Relaxed crystal structures

CuAuSe4 (P21/m), relaxed in PBE:
{"group": "P2_1/m", "cell": {"a": 4.524, "b": 7.525, "c": 8.189, "beta": 93.58}, "sites": [["Cu", "2e", 0.4671, 0.25, 0.3404], ["Au", "2a", 0, 0, 0], ["Se", "2e", 0.5664, 0.25, 0.6338], ["Se", "2e", 0.6561, 0.25, 0.0688], ["Se", "4f", 0.1043, 0.4979, 0.3055]]}

Cs2CuBi (Cmcm), relaxed in PBE:
{"group": "Cmcm", "cell": {"a": 12.092, "b": 8.004, "c": 7.297}, "sites": [["Cs", "8g", 0.1629, 0.6841, 0.25], ["Cu", "4a", 0, 0, 0], ["Bi", "4c", 0, 0.233, 0.25]]}

Sm3Cu3Sb4 (I-43d), relaxed in PBE:
{"group": "I-43d", "cell": {"a": 9.702}, "sites": [["Sm", "12a", 0.375, 0, 0.25], ["Cu", "12b", 0.875, 0, 0.25], ["Sb", "16c", 0.0803, 0.0803, 0.0803]]}
